Relaxed crystal structures

Th2Tl (I4/mcm), relaxed in r2SCAN:
{"group": "I4/mcm", "cell": {"a": 7.79, "c": 6.179}, "sites": [["Th", "8h", 0.1517, 0.6517, 0], ["Tl", "4a", 0, 0, 0.25]]}

Th2Cu (I4/mcm), relaxed in r2SCAN:
{"group": "I4/mcm", "cell": {"a": 7.303, "c": 5.726}, "sites": [["Th", "8h", 0.1609, 0.6609, 0], ["Cu", "4a", 0, 0, 0.25]]}

Sc2Ni (I4/mcm), relaxed in r2SCAN:
{"group": "I4/mcm", "cell": {"a": 6.398, "c": 5.559}, "sites": [["Sc", "8h", 0.1762, 0.6762, 0], ["Ni", "4a", 0, 0, 0.25]]}

Pa2Ni (I4/mcm), relaxed in r2SCAN:
{"group": "I4/mcm", "cell": {"a": 6.74, "c": 5.36}, "sites": [["Pa", "8h", 0.1588, 0.6588, 0], ["Ni", "4a", 0, 0, 0.25]]}

Pa2Ga (I4/mcm), relaxed in PBE:
{"group": "I4/mcm", "cell": {"a": 6.992, "c": 5.736}, "sites": [["Pa", "8h", 0.1421, 0.6421, 0], ["Ga", "4a", 0, 0, 0.25]]}

Pa2Zn (I4/mcm), relaxed in PBE:
{"group": "I4/mcm", "cell": {"a": 6.985, "c": 5.596}, "sites": [["Pa", "8h", 0.1401, 0.6401, 0], ["Zn", "4a", 0, 0, 0.25]]}

Pa2Co (I4/mcm), relaxed in r2SCAN:
{"group": "I4/mcm", "cell": {"a": 6.657, "c": 5.362}, "sites": [["Pa", "8h", 0.1617, 0.6617, 0], ["Co", "4a", 0, 0, 0.25]]}
